Relaxed structures from a DFT study of these cases:
- a 2-atom Pt cluster on bare α-Al2O3(0001)
- a single Pt adatom on bare α-Al2O3(0001)
- a 3-atom Pt cluster on bare α-Al2O3(0001)
- a 4-atom Pt cluster on bare α-Al2O3(0001)
- a 5-atom Pt cluster on bare α-Al2O3(0001)
- a 6-atom Pt cluster on bare α-Al2O3(0001)

They can include metastable forms and reference structures, such as a clean host or a free molecule. Learned potentials proposed many of the starting structures, and made any amorphous part.

A slab (Al56O84Pt3), relaxed in PBEsol with the first 35 atoms held:
143
Lattice="12.5758 0 0 -6.2879 10.891 0 0 0 25.3" pbc="T T F"
Al 0.001 0 2
Al 8.085 1.556 2
Al 3.594 3.112 2
Al -0.897 4.668 2
Al 7.187 6.224 2
Al 2.696 7.78 2
Al -1.796 9.336 2
O 11.002 0.59 2.137
O 1.299 1.069 2.137
O 3.871 1.453 2.137
O 6.511 2.146 2.137
O 9.383 2.625 2.137
O -0.621 3.009 2.137
O 2.019 3.702 2.137
O 4.892 4.181 2.137
O 7.464 4.565 2.137
O -2.472 5.258 2.137
O 0.401 5.737 2.137
O 2.972 6.121 2.137
O 5.612 6.814 2.137
O -4.091 7.293 2.137
O -1.519 7.677 2.137
O 1.121 8.369 2.137
O 3.994 8.848 2.137
O 6.565 9.233 2.137
O -3.37 9.925 2.137
O -0.498 10.404 2.137
O 2.074 10.789 2.137
Al 5.39 1.038 3.002
Al 0.899 2.593 3.002
Al 8.984 4.149 3.002
Al 4.492 5.705 3.002
Al 0.001 7.261 3.002
Al -4.49 8.817 3.002
Al 3.594 10.373 3.002
Al 2.694 0.518 3.297
Al 10.781 2.072 3.296
Al 6.29 3.63 3.296
Al 1.798 5.187 3.29
Al -2.694 6.744 3.293
Al 5.392 8.3 3.295
Al 0.897 9.855 3.295
O 4.276 0.063 4.297
O 6.79 0.56 4.296
O 9.597 0.938 4.297
O -0.217 1.617 4.291
O 2.3 2.109 4.289
O 5.107 2.495 4.303
O 7.867 3.174 4.297
O 10.376 3.671 4.285
O 0.618 4.041 4.28
O 3.389 4.731 4.286
O 5.896 5.222 4.301
O 8.695 5.6 4.296
O -1.122 6.291 4.277
O 1.405 6.782 4.283
O 4.212 7.16 4.287
O 6.97 7.84 4.292
O -3.095 8.337 4.29
O -0.29 8.716 4.291
O 2.485 9.409 4.28
O 4.997 9.897 4.295
O -4.776 10.264 4.288
Al -0.899 4.667 5.15
Al 8.085 1.554 5.197
Al 3.589 3.108 5.183
Al 7.191 6.226 5.197
Al 2.696 7.794 5.165
Al -1.805 9.331 5.198
Al -6.28 10.889 5.194
Al 5.39 1.028 5.605
Al 0.894 2.581 5.619
Al 8.976 4.147 5.6
Al 4.512 5.706 5.588
Al -0.007 7.282 5.611
Al -4.492 8.815 5.598
Al 3.6 10.379 5.601
O 0.19 5.631 6.429
O 8.378 0.102 6.506
O 11.179 0.482 6.513
O 1.115 0.955 6.483
O 3.88 1.657 6.501
O 6.676 2.031 6.51
O 9.2 2.539 6.514
O -0.63 3.223 6.467
O 2.225 3.603 6.454
O 7.469 4.764 6.511
O -2.31 5.154 6.5
O 3.002 6.318 6.469
O 5.79 6.698 6.499
O 8.299 7.199 6.509
O -1.525 7.878 6.49
O 1.321 8.273 6.452
O 3.818 8.754 6.492
O 6.58 9.432 6.505
O -3.203 9.8 6.509
O -0.681 10.299 6.507
O 4.682 4.118 6.564
Al 1.776 5.216 7.316
Al 2.687 0.504 7.505
Al 10.806 2.077 7.516
Al 6.281 3.621 7.526
Al -2.692 6.746 7.507
Al 5.392 8.296 7.504
Al 0.895 9.824 7.512
Al -0.912 4.67 7.72
Al 0.01 0.016 7.795
Al 8.088 1.545 7.791
Al 3.559 3.083 7.79
Al 7.182 6.213 7.795
Al 2.687 7.787 7.751
Al -1.772 9.302 7.801
O 0.687 4.177 8.449
O 1.543 6.652 8.52
O 2.449 1.978 8.641
O 4.198 7.348 8.637
O 6.971 0.427 8.661
O 9.616 1.153 8.666
O -0.377 1.539 8.681
O 5.093 2.695 8.668
O 7.675 3.067 8.671
O -1.982 3.565 8.66
Al 8.993 4.132 8.745
O 6.061 5.104 8.678
O 8.713 5.803 8.661
O -1.274 6.166 8.678
O 6.773 7.734 8.665
O -2.904 8.202 8.675
Al -4.49 8.805 8.737
O -0.254 8.867 8.655
O 2.294 9.287 8.661
O 5.178 9.776 8.657
O -4.766 10.475 8.671
O -2.201 10.835 8.657
Al 5.387 1.025 8.761
O 3.125 4.597 8.79
Al 4.473 5.684 8.777
Al 3.595 10.371 8.76
Al 0.917 2.557 9.153
Al 0.042 7.246 9.166
Pt 1.428 4.698 10.309
Pt -0.584 5.875 11.039
Pt 1.281 5.58 12.605

A slab (Al56O84Pt3), relaxed in rev-vdW-DF2 with the first 35 atoms held:
143
Lattice="12.5758 0 0 -6.2879 10.891 0 0 0 25.3" pbc="T T F"
Al 0.001 0 2
Al 8.085 1.556 2
Al 3.594 3.112 2
Al -0.897 4.668 2
Al 7.187 6.224 2
Al 2.696 7.78 2
Al -1.796 9.336 2
O 11.002 0.59 2.137
O 1.299 1.069 2.137
O 3.871 1.453 2.137
O 6.511 2.146 2.137
O 9.383 2.625 2.137
O -0.621 3.009 2.137
O 2.019 3.702 2.137
O 4.892 4.181 2.137
O 7.464 4.565 2.137
O -2.472 5.258 2.137
O 0.401 5.737 2.137
O 2.972 6.121 2.137
O 5.612 6.814 2.137
O -4.091 7.293 2.137
O -1.519 7.677 2.137
O 1.121 8.369 2.137
O 3.994 8.848 2.137
O 6.565 9.233 2.137
O -3.37 9.925 2.137
O -0.498 10.404 2.137
O 2.074 10.789 2.137
Al 5.39 1.038 3.002
Al 0.899 2.593 3.002
Al 8.984 4.149 3.002
Al 4.492 5.705 3.002
Al 0.001 7.261 3.002
Al -4.49 8.817 3.002
Al 3.594 10.373 3.002
Al 2.694 0.518 3.305
Al 10.781 2.072 3.303
Al 6.29 3.63 3.304
Al 1.798 5.187 3.297
Al -2.694 6.744 3.301
Al 5.392 8.3 3.303
Al 0.898 9.855 3.303
O 4.275 0.064 4.306
O 6.791 0.56 4.305
O 9.597 0.938 4.306
O -0.217 1.617 4.301
O 2.301 2.11 4.298
O 5.106 2.496 4.311
O 7.867 3.173 4.306
O 10.378 3.67 4.295
O 0.617 4.043 4.29
O 3.387 4.73 4.297
O 5.896 5.222 4.31
O 8.695 5.6 4.305
O -1.122 6.289 4.286
O 1.406 6.782 4.292
O 4.211 7.16 4.296
O 6.97 7.84 4.302
O -3.093 8.337 4.3
O -0.29 8.716 4.301
O 2.483 9.407 4.291
O 4.997 9.896 4.304
O -4.776 10.265 4.299
Al 8.085 1.554 5.208
Al 3.59 3.108 5.195
Al -0.899 4.667 5.163
Al 7.192 6.226 5.208
Al 2.696 7.793 5.179
Al -1.804 9.334 5.209
Al -6.281 10.889 5.206
Al 5.391 1.03 5.624
Al 0.895 2.58 5.633
Al 8.977 4.146 5.62
Al 4.511 5.705 5.608
Al -0.008 7.282 5.626
Al -4.492 8.815 5.619
Al 3.599 10.378 5.622
O 0.194 5.632 6.449
O 8.373 0.102 6.524
O 11.181 0.485 6.53
O 1.116 0.957 6.505
O 3.876 1.658 6.519
O 6.68 2.035 6.526
O 9.204 2.534 6.53
O -0.626 3.222 6.493
O 2.221 3.605 6.479
O 7.466 4.765 6.529
O -2.307 5.155 6.516
O 2.997 6.317 6.488
O 5.792 6.702 6.518
O 8.302 7.195 6.526
O -1.525 7.878 6.51
O 1.318 8.272 6.475
O 3.819 8.75 6.511
O 6.575 9.433 6.522
O -3.2 9.806 6.525
O -0.679 10.299 6.523
O 4.687 4.11 6.576
Al 1.775 5.217 7.339
Al 2.689 0.506 7.521
Al 10.803 2.076 7.533
Al 6.283 3.622 7.541
Al -2.693 6.746 7.521
Al 5.393 8.297 7.52
Al 0.895 9.828 7.528
Al -0.912 4.671 7.743
Al 0.008 0.014 7.815
Al 8.088 1.546 7.811
Al 3.565 3.084 7.811
Al 7.184 6.213 7.814
Al 2.688 7.786 7.776
Al -1.773 9.306 7.821
O 0.684 4.181 8.493
O 1.538 6.656 8.552
O 6.969 0.433 8.691
O 9.614 1.147 8.697
O -0.377 1.538 8.707
O 2.449 1.982 8.666
O 5.096 2.691 8.698
O 7.682 3.069 8.699
O -1.985 3.568 8.69
O 6.06 5.107 8.706
O 8.712 5.8 8.692
O -1.269 6.173 8.695
O 4.198 7.346 8.67
O 6.779 7.735 8.694
O -2.907 8.207 8.703
O -0.255 8.87 8.68
O 2.297 9.289 8.69
O 5.174 9.778 8.688
O -4.768 10.47 8.698
O -2.196 10.838 8.689
Al 8.995 4.134 8.848
O 3.137 4.599 8.818
Al -4.489 8.806 8.843
Al 5.388 1.025 8.862
Al 4.479 5.691 8.882
Al 3.594 10.37 8.86
Al 0.916 2.554 9.186
Al 0.039 7.252 9.2
Pt 1.432 4.699 10.373
Pt -0.583 5.909 11.116
Pt 1.316 5.622 12.679

A slab (Al56O84Pt4, net moment 2 μB), relaxed in r2SCAN+rVV10 with the first 35 atoms held:
144
Lattice="12.5758 0 0 -6.2879 10.891 0 0 0 25.3" pbc="T T F"
Al 0.001 0 2
Al 8.085 1.556 2
Al 3.594 3.112 2
Al -0.897 4.668 2
Al 7.187 6.224 2
Al 2.696 7.78 2
Al -1.796 9.336 2
O 11.002 0.59 2.137
O 1.299 1.069 2.137
O 3.871 1.453 2.137
O 6.511 2.146 2.137
O 9.383 2.625 2.137
O -0.621 3.009 2.137
O 2.019 3.702 2.137
O 4.892 4.181 2.137
O 7.464 4.565 2.137
O -2.472 5.258 2.137
O 0.401 5.737 2.137
O 2.972 6.121 2.137
O 5.612 6.814 2.137
O -4.091 7.293 2.137
O -1.519 7.677 2.137
O 1.121 8.369 2.137
O 3.994 8.848 2.137
O 6.565 9.233 2.137
O -3.37 9.925 2.137
O -0.498 10.404 2.137
O 2.074 10.789 2.137
Al 5.39 1.038 3.002
Al 0.899 2.593 3.002
Al 8.984 4.149 3.002
Al 4.492 5.705 3.002
Al 0.001 7.261 3.002
Al -4.49 8.817 3.002
Al 3.594 10.373 3.002
Al 2.698 0.519 3.283
Al 10.786 2.08 3.273
Al 6.286 3.637 3.279
Al 1.797 5.184 3.282
Al -2.696 6.742 3.283
Al 5.393 8.292 3.282
Al 0.893 9.851 3.279
O 4.289 0.056 4.283
O 6.812 0.55 4.297
O 9.582 0.924 4.279
O -0.219 1.601 4.285
O 2.303 2.11 4.282
O 5.11 2.484 4.281
O 7.86 3.186 4.265
O 10.379 3.672 4.266
O 0.613 4.042 4.267
O 3.385 4.737 4.274
O 5.887 5.242 4.273
O 8.693 5.606 4.281
O -1.113 6.289 4.273
O 1.397 6.782 4.276
O 4.195 7.178 4.297
O 6.972 7.844 4.281
O -3.087 8.34 4.284
O -0.287 8.713 4.282
O 2.483 9.393 4.291
O 4.997 9.9 4.282
O -4.768 10.266 4.278
Al 8.075 1.597 5.155
Al 3.603 3.118 5.178
Al -0.899 4.67 5.152
Al 7.178 6.228 5.184
Al 2.667 7.761 5.196
Al -1.793 9.328 5.188
Al -6.255 10.876 5.185
Al 3.597 10.364 5.493
Al 5.389 1.025 5.591
Al 0.922 2.594 5.606
Al 8.972 4.182 5.604
Al 4.494 5.711 5.592
Al -0.01 7.253 5.592
Al -4.48 8.806 5.595
O 9.182 2.507 6.404
O -0.626 3.218 6.408
O 2.221 3.602 6.438
O 11.136 0.467 6.491
O 1.078 0.964 6.492
O 3.886 1.652 6.476
O 6.705 2.01 6.469
O 4.718 4.089 6.477
O 7.449 4.783 6.452
O -2.28 5.143 6.458
O 0.217 5.631 6.465
O 2.984 6.345 6.485
O 5.783 6.711 6.486
O 8.304 7.189 6.488
O -1.513 7.873 6.489
O 1.289 8.242 6.477
O 3.813 8.841 6.55
O 6.59 9.443 6.476
O -3.195 9.813 6.49
O -0.669 10.301 6.495
O 8.482 0.056 6.599
Al 10.771 2.119 7.258
Al 2.684 0.537 7.501
Al 6.302 3.643 7.482
Al 1.778 5.14 7.485
Al -2.703 6.699 7.502
Al 5.423 8.294 7.514
Al 0.879 9.818 7.537
Al -0.879 4.651 7.731
Al 0.021 0.021 7.803
Al 8.073 1.602 7.771
Al 3.574 3.102 7.753
Al 7.208 6.199 7.77
Al 2.669 7.74 7.805
Al -1.811 9.321 7.767
Al 3.564 10.308 8.144
O 10.45 3.548 8.489
O 6.972 0.462 8.629
O 9.667 1.127 8.573
O 2.434 2.012 8.582
O 5.114 2.693 8.612
O 7.713 3.118 8.592
O 0.61 4.179 8.565
O 3.189 4.627 8.624
O 6.069 5.112 8.639
O 8.713 5.76 8.626
O -1.301 6.147 8.637
O 1.548 6.63 8.639
O 4.218 7.35 8.624
O 6.801 7.734 8.64
O -2.919 8.207 8.639
O 2.278 9.28 8.623
O 5.154 9.81 8.583
O -2.196 10.854 8.635
O -0.395 1.602 8.662
O -0.299 8.891 8.651
O -4.764 10.474 8.657
Al 5.388 1.036 8.773
Al 4.491 5.692 8.779
Al -0.019 7.231 8.818
Al -4.486 8.811 8.799
Al 8.935 4.167 9.245
Al 0.975 2.642 9.289
Pt 10.701 2.115 10.125
Pt 9.198 3.47 11.574
Pt 1.312 2.609 11.654
Pt -0.87 3.594 11.775

A slab (Al56O84Pt4, net moment 2 μB), relaxed in r2SCAN+rVV10 with the first 35 atoms held:
144
Lattice="12.5758 0 0 -6.2879 10.891 0 0 0 25.3" pbc="T T F"
Al 0.001 0 2
Al 8.085 1.556 2
Al 3.594 3.112 2
Al -0.897 4.668 2
Al 7.187 6.224 2
Al 2.696 7.78 2
Al -1.796 9.336 2
O 11.002 0.59 2.137
O 1.299 1.069 2.137
O 3.871 1.453 2.137
O 6.511 2.146 2.137
O 9.383 2.625 2.137
O -0.621 3.009 2.137
O 2.019 3.702 2.137
O 4.892 4.181 2.137
O 7.464 4.565 2.137
O -2.472 5.258 2.137
O 0.401 5.737 2.137
O 2.972 6.121 2.137
O 5.612 6.814 2.137
O -4.091 7.293 2.137
O -1.519 7.677 2.137
O 1.121 8.369 2.137
O 3.994 8.848 2.137
O 6.565 9.233 2.137
O -3.37 9.925 2.137
O -0.498 10.404 2.137
O 2.074 10.789 2.137
Al 5.39 1.038 3.002
Al 0.899 2.593 3.002
Al 8.984 4.149 3.002
Al 4.492 5.705 3.002
Al 0.001 7.261 3.002
Al -4.49 8.817 3.002
Al 3.594 10.373 3.002
Al 2.696 0.519 3.279
Al 10.779 2.075 3.282
Al 6.289 3.632 3.282
Al 1.797 5.184 3.279
Al -2.693 6.742 3.282
Al 5.392 8.299 3.279
Al 0.898 9.855 3.279
O 4.275 0.061 4.28
O 6.789 0.564 4.278
O 9.592 0.935 4.282
O -0.211 1.619 4.276
O 2.302 2.116 4.279
O 5.102 2.486 4.276
O 7.87 3.174 4.285
O 10.385 3.673 4.285
O 0.61 4.042 4.278
O 3.378 4.73 4.282
O 5.896 5.229 4.281
O 8.696 5.601 4.285
O -1.113 6.283 4.282
O 1.398 6.782 4.275
O 4.207 7.155 4.274
O 6.976 7.842 4.279
O -3.091 8.342 4.276
O -0.287 8.713 4.282
O 2.48 9.401 4.274
O 4.995 9.895 4.282
O -4.778 10.27 4.279
Al 2.695 7.78 5.131
Al 0 0.004 5.172
Al 8.083 1.556 5.18
Al 3.599 3.11 5.172
Al -0.896 4.666 5.18
Al 7.188 6.226 5.18
Al -1.799 9.332 5.172
Al 5.388 1.043 5.576
Al 0.896 2.588 5.575
Al 8.984 4.15 5.586
Al 4.499 5.699 5.602
Al -0.009 7.258 5.602
Al -4.485 8.816 5.575
Al 3.596 10.383 5.602
O 8.357 0.105 6.463
O 11.191 0.486 6.462
O 1.115 0.98 6.481
O 3.886 1.657 6.481
O 6.678 2.025 6.491
O 9.198 2.53 6.487
O -0.599 3.215 6.491
O 2.191 3.581 6.471
O 4.708 4.069 6.461
O 7.474 4.773 6.487
O -2.297 5.145 6.487
O 0.223 5.629 6.464
O 2.97 6.336 6.461
O 5.794 6.714 6.463
O 8.296 7.208 6.492
O -1.524 7.892 6.462
O 1.308 8.264 6.461
O 3.809 8.739 6.461
O 6.584 9.442 6.471
O -3.201 9.81 6.481
O -0.688 10.315 6.472
Al 1.804 5.16 7.423
Al 5.409 8.317 7.423
Al 0.873 9.861 7.423
Al 2.696 0.518 7.475
Al 10.78 2.068 7.481
Al 6.283 3.634 7.481
Al -2.688 6.745 7.482
Al 2.696 7.779 7.664
Al 12.563 0.004 7.752
Al 8.1 1.536 7.767
Al 3.604 3.122 7.752
Al -0.889 4.691 7.767
Al 7.163 6.22 7.767
Al -1.792 9.321 7.753
O 6.968 0.427 8.632
O 9.62 1.114 8.621
O -0.4 1.521 8.636
O 2.478 2.011 8.617
O 5.112 2.699 8.637
O 7.688 3.071 8.624
O -2.011 3.566 8.625
O 0.638 4.265 8.633
O 3.199 4.658 8.597
O 6.037 5.115 8.622
O 8.698 5.81 8.625
O -1.282 6.218 8.621
O 1.534 6.67 8.57
O 4.238 7.328 8.569
O 6.768 7.755 8.633
O -2.912 8.227 8.637
O -0.259 8.905 8.597
O 2.316 9.341 8.57
O 5.148 9.776 8.596
O -4.776 10.475 8.617
O -2.191 10.852 8.617
Al 5.392 1.036 8.744
Al 0.899 2.595 8.745
Al -4.492 8.816 8.745
Al 8.984 4.149 8.757
Al 4.491 5.651 9.103
Al -0.045 7.29 9.103
Al 3.642 10.398 9.103
Pt 1.733 6.63 10.696
Pt 4.173 7.52 10.696
Pt 2.182 9.189 10.696
Pt 2.697 7.779 12.747

A slab (Al56O84Pt4), relaxed in r2SCAN+rVV10 with the first 35 atoms held:
144
Lattice="12.5758 0 0 -6.2879 10.891 0 0 0 25.3" pbc="T T F"
Al 0.001 0 2
Al 8.085 1.556 2
Al 3.594 3.112 2
Al -0.897 4.668 2
Al 7.187 6.224 2
Al 2.696 7.78 2
Al -1.796 9.336 2
O 11.002 0.59 2.137
O 1.299 1.069 2.137
O 3.871 1.453 2.137
O 6.511 2.146 2.137
O 9.383 2.625 2.137
O -0.621 3.009 2.137
O 2.019 3.702 2.137
O 4.892 4.181 2.137
O 7.464 4.565 2.137
O -2.472 5.258 2.137
O 0.401 5.737 2.137
O 2.972 6.121 2.137
O 5.612 6.814 2.137
O -4.091 7.293 2.137
O -1.519 7.677 2.137
O 1.121 8.369 2.137
O 3.994 8.848 2.137
O 6.565 9.233 2.137
O -3.37 9.925 2.137
O -0.498 10.404 2.137
O 2.074 10.789 2.137
Al 5.39 1.038 3.002
Al 0.899 2.593 3.002
Al 8.984 4.149 3.002
Al 4.492 5.705 3.002
Al 0.001 7.261 3.002
Al -4.49 8.817 3.002
Al 3.594 10.373 3.002
Al 2.697 0.518 3.285
Al 10.779 2.075 3.287
Al 6.288 3.627 3.28
Al 1.797 5.185 3.286
Al -2.692 6.745 3.281
Al 5.388 8.301 3.275
Al 0.898 9.855 3.285
O 4.281 0.068 4.278
O 6.792 0.561 4.28
O 9.595 0.936 4.288
O -0.218 1.626 4.288
O 2.299 2.12 4.288
O 5.104 2.488 4.282
O 7.872 3.17 4.29
O 10.386 3.673 4.297
O 0.61 4.048 4.292
O 3.376 4.727 4.291
O 5.894 5.216 4.261
O 8.702 5.586 4.264
O -1.117 6.283 4.29
O 1.396 6.781 4.282
O 4.198 7.154 4.271
O 6.973 7.846 4.262
O -3.084 8.343 4.277
O -0.287 8.713 4.284
O 2.476 9.4 4.28
O 4.987 9.904 4.273
O -4.773 10.277 4.271
Al 7.193 6.218 5.101
Al 0.004 0.007 5.159
Al 8.08 1.55 5.181
Al 3.598 3.101 5.189
Al -0.896 4.67 5.19
Al 2.691 7.779 5.158
Al -1.795 9.346 5.181
Al 5.386 1.037 5.587
Al 0.902 2.603 5.597
Al 8.986 4.136 5.6
Al 4.47 5.683 5.596
Al -0.003 7.263 5.587
Al -4.471 8.823 5.603
Al 3.588 10.387 5.596
O 5.786 6.69 6.39
O 8.327 7.146 6.399
O 6.552 9.48 6.398
O 8.364 0.109 6.476
O 11.176 0.463 6.512
O 1.118 0.988 6.487
O 3.886 1.663 6.493
O 6.683 2.031 6.484
O 9.204 2.515 6.497
O -0.617 3.219 6.501
O 2.197 3.603 6.496
O 4.719 4.076 6.475
O 7.466 4.766 6.479
O -2.327 5.149 6.519
O 0.206 5.651 6.498
O 2.978 6.349 6.481
O -1.508 7.887 6.481
O 1.294 8.264 6.475
O 3.814 8.748 6.453
O -3.179 9.826 6.456
O -0.682 10.317 6.483
Al 5.42 8.293 7.269
Al 2.693 0.505 7.499
Al 10.777 2.057 7.503
Al 6.286 3.62 7.461
Al 1.819 5.198 7.506
Al -2.704 6.791 7.462
Al 0.888 9.86 7.474
Al 7.163 6.254 7.612
Al 2.682 7.783 7.734
Al -6.249 10.883 7.749
Al 8.098 1.543 7.767
Al 3.604 3.145 7.779
Al -0.913 4.671 7.777
Al -1.836 9.337 7.775
O 6.845 7.846 8.332
O 6.966 0.449 8.633
O -0.395 1.507 8.64
O 2.481 2.017 8.634
O 5.126 2.715 8.64
O 7.685 3.084 8.619
O 0.619 4.257 8.639
O 3.237 4.684 8.631
O 6.055 5.164 8.624
O -1.335 6.198 8.639
O 1.57 6.689 8.636
O 4.231 7.359 8.608
O -2.98 8.234 8.595
O -0.291 8.919 8.619
O 2.305 9.305 8.606
O 5.166 9.75 8.647
O -4.761 10.431 8.605
O -2.196 10.866 8.64
O 9.607 1.108 8.665
O -2.037 3.563 8.657
O 8.609 5.822 8.71
Al 5.39 1.047 8.754
Al 0.9 2.593 8.767
Al -0.02 7.26 8.762
Al 8.969 4.144 8.893
Al 3.576 10.354 8.984
Al -4.521 8.803 9.181
Al 4.474 5.698 9.269
Pt 5.171 8.318 10.263
Pt 7.129 6.045 10.361
Pt 7.411 8.3 11.492
Pt 5.005 6.243 11.592

A slab (Al56O84Pt4), relaxed in r2SCAN+rVV10 with the first 35 atoms held:
144
Lattice="12.5758 0 0 -6.2879 10.891 0 0 0 25.3" pbc="T T F"
Al 0.001 0 2
Al 8.085 1.556 2
Al 3.594 3.112 2
Al -0.897 4.668 2
Al 7.187 6.224 2
Al 2.696 7.78 2
Al -1.796 9.336 2
O 11.002 0.59 2.137
O 1.299 1.069 2.137
O 3.871 1.453 2.137
O 6.511 2.146 2.137
O 9.383 2.625 2.137
O -0.621 3.009 2.137
O 2.019 3.702 2.137
O 4.892 4.181 2.137
O 7.464 4.565 2.137
O -2.472 5.258 2.137
O 0.401 5.737 2.137
O 2.972 6.121 2.137
O 5.612 6.814 2.137
O -4.091 7.293 2.137
O -1.519 7.677 2.137
O 1.121 8.369 2.137
O 3.994 8.848 2.137
O 6.565 9.233 2.137
O -3.37 9.925 2.137
O -0.498 10.404 2.137
O 2.074 10.789 2.137
Al 5.39 1.038 3.002
Al 0.899 2.593 3.002
Al 8.984 4.149 3.002
Al 4.492 5.705 3.002
Al 0.001 7.261 3.002
Al -4.49 8.817 3.002
Al 3.594 10.373 3.002
Al 2.695 0.516 3.275
Al 10.774 2.076 3.285
Al 6.294 3.63 3.284
Al 1.796 5.191 3.29
Al -2.695 6.739 3.28
Al 5.388 8.296 3.288
Al 0.902 9.857 3.282
O 4.275 0.07 4.258
O 6.8 0.567 4.273
O 9.597 0.935 4.28
O -0.213 1.616 4.283
O 2.296 2.134 4.285
O 5.116 2.495 4.268
O 7.879 3.18 4.277
O 10.398 3.672 4.291
O 0.613 4.043 4.294
O 3.358 4.72 4.313
O 5.882 5.227 4.291
O 8.694 5.598 4.281
O -1.112 6.285 4.279
O 1.404 6.784 4.292
O 4.194 7.15 4.296
O 6.965 7.84 4.29
O -3.096 8.332 4.255
O -0.281 8.701 4.256
O 2.479 9.397 4.286
O 4.988 9.889 4.279
O -4.791 10.277 4.278
Al -1.792 9.329 5.093
Al 8.09 1.565 5.181
Al 3.633 3.098 5.167
Al -0.897 4.686 5.192
Al 7.185 6.212 5.188
Al 2.688 7.787 5.195
Al 6.268 10.878 5.175
Al 0.886 2.596 5.53
Al 5.417 1.036 5.61
Al 8.98 4.147 5.593
Al 4.479 5.714 5.609
Al 0.004 7.261 5.609
Al -4.513 8.8 5.601
Al 3.587 10.372 5.592
O 3.86 1.703 6.404
O -1.531 7.887 6.445
O -3.197 9.812 6.384
O -0.648 10.257 6.38
O 8.374 0.113 6.477
O 11.175 0.475 6.47
O 1.131 1.006 6.492
O 6.701 2.052 6.456
O 9.203 2.534 6.483
O -0.577 3.198 6.517
O 4.675 4.087 6.495
O 7.471 4.774 6.491
O -2.293 5.144 6.48
O 0.21 5.641 6.478
O 2.959 6.326 6.519
O 5.781 6.713 6.498
O 8.305 7.188 6.468
O 1.284 8.272 6.498
O 3.802 8.758 6.499
O 6.571 9.469 6.485
O 2.084 3.508 6.653
Al 2.745 0.503 7.31
Al 10.763 2.072 7.502
Al 6.285 3.613 7.508
Al -2.698 6.746 7.451
Al 5.405 8.309 7.512
Al 0.892 9.901 7.458
Al 1.765 5.227 7.559
Al -1.808 9.362 7.591
Al 8.049 1.56 7.774
Al 3.641 3.09 7.808
Al -0.905 4.702 7.79
Al 7.191 6.258 7.776
Al 2.668 7.798 7.786
Al 6.273 10.886 7.768
O 4.186 0.057 8.321
Al 0.919 2.645 8.292
O 6.912 0.456 8.59
O 9.589 1.143 8.631
O -0.368 1.545 8.571
O 5.137 2.643 8.629
O 7.686 3.09 8.641
O -2.031 3.576 8.621
O 6.066 5.129 8.631
O 8.715 5.833 8.634
O -1.307 6.235 8.615
O 4.203 7.374 8.646
O 6.829 7.795 8.63
O -2.921 8.277 8.597
O -0.348 8.932 8.648
O 2.262 9.324 8.642
O -4.745 10.447 8.612
O 2.48 1.935 8.681
O 0.601 4.285 8.655
O 3.197 4.632 8.653
O 1.524 6.724 8.684
O 5.156 9.797 8.651
Al 8.975 4.168 8.782
Al 4.489 5.713 8.794
Al 3.574 10.379 8.796
Al -0.044 7.275 9.062
Al 5.377 1.006 9.201
Al -4.494 8.796 9.274
Pt 2.551 0.437 10.296
Pt -1.766 9.068 10.326
Pt 4.806 0.408 11.497
Pt -3.873 9.233 11.594
